Relaxed structures: Fm-3m BaF2(111) on P2/c YTaO4(001)

5 cells of BaF2(111) on 3 of YTaO4(001), with [1-21] along [110]; the film is strained by +4.5% and −2.9% in the plane and −0.5% along its normal. The learned potential PET-MAD placed the film on the substrate, for up to three pairs of terminations. DFT then relaxed up to 6 Å on each side of the interface, with the rest of the substrate held and the rest of the film rigid, and the same atoms of each slab alone.

The interface (30 Ba, 60 F, 84 O, 21 Ta and 21 Y atoms), relaxed in r2SCAN+rVV10:
216
Lattice="5.1082 5.4317 0 -10.2164 5.4317 0 0 0 51.84" pbc="T T F"
O -4.907 2.719 6.613
O 0.202 2.719 6.613
O -4.907 8.15 6.613
O -6.91 5.75 6.784
O -1.802 5.75 6.784
O 3.307 5.75 6.784
Ta -0.699 1.507 7.661
Y -3.278 4.14 7.703
Y 1.83 4.14 7.703
Ta -5.808 6.939 7.661
Ta -0.699 6.939 7.661
Y -3.278 9.572 7.703
O -9.596 5.806 8.412
O -4.487 5.806 8.412
O 0.621 5.806 8.412
O -2.015 2.471 8.752
O -7.123 7.902 8.752
O -2.015 7.902 8.752
O -4.662 2.992 9.223
O 0.446 2.992 9.223
O -4.662 8.424 9.223
O -7.175 5.033 9.477
O -2.067 5.033 9.477
O 3.041 5.033 9.477
Ta -6.002 3.819 10.315
Ta -0.894 3.819 10.315
Y -8.571 6.723 10.303
Y -3.463 6.723 10.303
Y 1.645 6.723 10.303
Ta -6.002 9.251 10.315
O -4.86 5.043 11.121
O 0.248 5.043 11.121
O -4.86 10.475 11.121
O -2.24 3.033 11.528
O -7.349 8.465 11.528
O -2.24 8.465 11.528
O 0.135 2.419 11.739
O -4.973 7.851 11.739
O 0.135 7.851 11.739
O -7.491 5.876 12.156
O -2.382 5.876 12.156
O 2.726 5.876 12.156
Ta -1.201 1.658 12.948
Y -3.755 4.16 12.948
Y 1.353 4.16 12.948
Ta -6.309 7.089 12.948
Ta -1.201 7.089 12.948
Y -3.755 9.592 12.948
O -0.019 0.444 13.741
O -5.127 5.876 13.741
O -0.019 5.876 13.741
O -2.532 2.378 14.223
O -7.64 7.81 14.223
O -2.532 7.81 14.223
O -5.279 3.053 14.303
O -0.17 3.053 14.303
O -5.279 8.485 14.303
O -7.791 4.988 14.785
O -2.683 4.988 14.785
O 2.425 4.988 14.785
Y 1.053 1.271 15.578
Ta -6.61 3.774 15.578
Ta -1.502 3.774 15.578
Y -4.056 6.703 15.578
Y 1.053 6.703 15.578
Ta -6.61 9.206 15.578
O -5.428 4.988 16.37
O -0.32 4.988 16.37
O -5.428 10.419 16.37
O -0.471 2.378 16.932
O -2.833 3.053 16.853
O 2.275 3.053 16.853
O -5.579 7.81 16.932
O -0.471 7.81 16.932
O -2.833 8.485 16.853
O -8.092 5.876 17.414
O -2.984 5.876 17.414
O 2.124 5.876 17.414
Ta -1.802 1.658 18.207
Y -4.356 4.16 18.207
Y 0.752 4.16 18.207
Ta -6.911 7.089 18.207
Ta -1.802 7.089 18.207
Y -4.356 9.592 18.207
O -0.621 0.444 19
O -5.729 5.876 19
O -0.621 5.876 19
O -3.136 2.391 19.447
O -3.151 7.827 19.43
O 1.972 2.399 19.451
O -0.764 3.061 19.614
O -5.876 8.498 19.578
O -0.778 8.468 19.577
O -8.387 5.011 20.01
O -3.266 4.995 20.06
O 1.819 5.011 20.074
Y 0.485 1.298 20.846
Y -4.673 6.721 20.822
Ta -2.151 9.2 20.802
Ta -2.096 3.793 20.864
Ta 3.004 3.78 20.87
Y 0.469 6.686 20.853
O -6.08 5.001 21.608
O -1.02 5.056 21.76
O 4.082 5.065 21.75
O -3.392 2.939 22.022
O 1.653 3.06 22.035
O -3.458 8.399 21.968
O -6.191 7.778 22.152
O -1.009 7.841 22.242
O -0.916 2.419 22.312
O -8.69 5.808 22.653
O -3.7 5.819 22.746
O 1.347 5.897 22.911
Y -4.97 4.11 23.299
Ta -2.185 1.423 23.402
Ta -2.273 6.866 23.397
Ta -7.389 6.902 23.477
Y -4.767 9.55 23.527
Y 0.25 4.133 23.601
O -6.51 5.499 24.35
O -1.389 5.637 24.445
O 3.84 5.607 24.385
O 1.694 2.401 24.617
F -5.868 7.991 24.61
O -3.083 7.963 24.6
O -2.5 2.63 24.735
F -5.422 2.92 25.019
F -4.421 10.181 25.682
F 0.657 4.46 25.825
Ba -0.116 1.843 26.609
Ba -7.301 4.053 26.716
Ba -3.022 5.548 26.766
Ba 1.038 6.967 26.786
Ba -6.595 8.757 26.841
F -4.841 3.973 27.548
F -7.933 6.645 27.53
F -4.246 7.788 27.527
F 3.2 5.693 27.597
F -1.926 3.413 27.665
F -1.347 7.098 27.741
F -0.043 2.048 29.263
F 0.911 6.39 29.339
F -7.347 4.274 29.352
F -3.232 5.402 29.413
F -6.347 8.668 29.397
Ba -4.944 3.505 30.193
Ba -0.867 4.576 30.157
Ba -3.891 7.841 30.208
Ba 3.266 5.726 30.279
Ba -7.966 6.744 30.252
F -2.528 2.746 31.096
F 1.558 3.832 31.096
F -5.593 6.005 31.096
F -1.507 7.091 31.096
F -4.572 10.35 31.096
F -4.926 3.527 32.878
F -0.84 4.614 32.878
F 3.247 5.7 32.878
F -7.991 6.786 32.878
F -3.905 7.873 32.878
Ba -2.535 2.774 33.756
Ba 1.551 3.861 33.756
Ba -5.6 6.033 33.756
Ba -1.514 7.12 33.756
Ba -4.579 10.379 33.756
F -0.145 2.022 34.634
F -7.296 4.194 34.634
F -3.21 5.28 34.634
F 0.877 6.367 34.634
F -6.274 8.54 34.634
F -2.543 2.803 36.416
F 1.544 3.889 36.416
F -5.608 6.062 36.416
F -1.521 7.148 36.416
F -4.586 10.407 36.416
Ba -0.152 2.05 37.294
Ba -7.303 4.223 37.294
Ba -3.217 5.309 37.294
Ba 0.87 6.395 37.294
Ba -6.281 8.568 37.294
F -4.912 3.47 38.171
F -0.826 4.556 38.171
F 3.261 5.643 38.171
F -7.977 6.729 38.171
F -3.891 7.815 38.171
F -0.159 2.079 39.953
F -7.31 4.252 39.953
F -3.224 5.338 39.953
F 0.863 6.424 39.953
F -6.289 8.597 39.953
Ba -4.912 3.488 40.843
Ba -0.826 4.575 40.843
Ba 3.261 5.661 40.843
Ba -7.977 6.747 40.843
Ba -3.891 7.834 40.843
F -2.525 2.727 41.744
F 1.562 3.813 41.744
F -5.59 5.986 41.744
F -1.503 7.072 41.744
F -4.568 10.331 41.744
F -4.923 3.514 43.477
F -0.837 4.601 43.477
F 3.25 5.687 43.477
F -7.988 6.773 43.477
F -3.902 7.86 43.477
Ba -2.532 2.764 44.376
Ba 1.555 3.85 44.376
Ba -5.596 6.023 44.376
Ba -1.51 7.109 44.376
Ba -4.575 10.368 44.376
F -0.147 2.02 45.185
F -7.298 4.192 45.185
F -3.212 5.279 45.185
F 0.875 6.365 45.185
F -6.276 8.538 45.185

The strained slab of Fm-3m BaF2(111) alone (30 Ba and 60 F atoms), relaxed in r2SCAN+rVV10:
90
Lattice="5.1082 5.4317 0 -10.2164 5.4317 0 0 0 33.6" pbc="T T F"
F -2.528 2.807 7.143
F 1.559 3.897 7.142
F -5.593 6.071 7.143
F -1.505 7.154 7.14
F -4.57 10.418 7.144
Ba -0.143 2.068 7.95
Ba -7.293 4.245 7.952
Ba -3.209 5.329 7.951
Ba 0.879 6.412 7.952
Ba -6.272 8.59 7.953
F -4.904 3.487 8.848
F 3.274 5.657 8.848
F -7.968 6.748 8.847
F -0.817 4.575 8.851
F -3.877 7.838 8.85
F -0.149 2.104 10.579
F -7.298 4.278 10.583
F -3.213 5.363 10.581
F 0.876 6.449 10.581
F -6.277 8.621 10.582
Ba -4.907 3.513 11.483
Ba -0.821 4.6 11.483
Ba 3.265 5.686 11.483
Ba -7.973 6.773 11.482
Ba -3.885 7.859 11.482
F -2.512 2.75 12.371
F 1.574 3.836 12.371
F -5.577 6.009 12.371
F -1.491 7.095 12.371
F -4.556 10.354 12.371
F -4.91 3.531 14.153
F -0.824 4.618 14.153
F 3.263 5.704 14.153
F -7.975 6.79 14.153
F -3.889 7.877 14.153
Ba -2.519 2.778 15.031
Ba 1.567 3.865 15.031
Ba -5.584 6.037 15.031
Ba -1.497 7.124 15.031
Ba -4.562 10.383 15.031
F -0.128 2.026 15.908
F -7.28 4.198 15.908
F -3.193 5.285 15.908
F 0.893 6.371 15.908
F -6.258 8.544 15.908
F -2.526 2.807 17.691
F 1.56 3.894 17.691
F -5.591 6.066 17.691
F -1.505 7.153 17.691
F -4.57 10.412 17.691
Ba -0.135 2.054 18.569
Ba -7.287 4.227 18.569
Ba -3.2 5.313 18.569
Ba 0.886 6.399 18.569
Ba -6.265 8.572 18.569
F -4.896 3.474 19.446
F -0.809 4.561 19.446
F 3.277 5.647 19.446
F -7.961 6.733 19.446
F -3.874 7.819 19.446
F -0.143 2.083 21.228
F -7.294 4.256 21.228
F -3.207 5.342 21.228
F 0.879 6.428 21.228
F -6.272 8.601 21.228
Ba -4.896 3.493 22.117
Ba -0.81 4.579 22.117
Ba 3.277 5.665 22.117
Ba -7.961 6.752 22.117
Ba -3.875 7.838 22.117
F -2.509 2.731 23.018
F 1.578 3.818 23.018
F -5.574 5.99 23.018
F -1.487 7.077 23.018
F -4.552 10.336 23.018
F -4.907 3.519 24.751
F -0.82 4.605 24.751
F 3.266 5.691 24.751
F -7.972 6.778 24.751
F -3.885 7.864 24.751
Ba -2.515 2.768 25.65
Ba 1.571 3.854 25.65
Ba -5.58 6.027 25.65
Ba -1.494 7.113 25.65
Ba -4.559 10.372 25.65
F -0.13 2.024 26.46
F -7.282 4.196 26.46
F -3.195 5.283 26.46
F 0.891 6.369 26.46
F -6.26 8.542 26.46
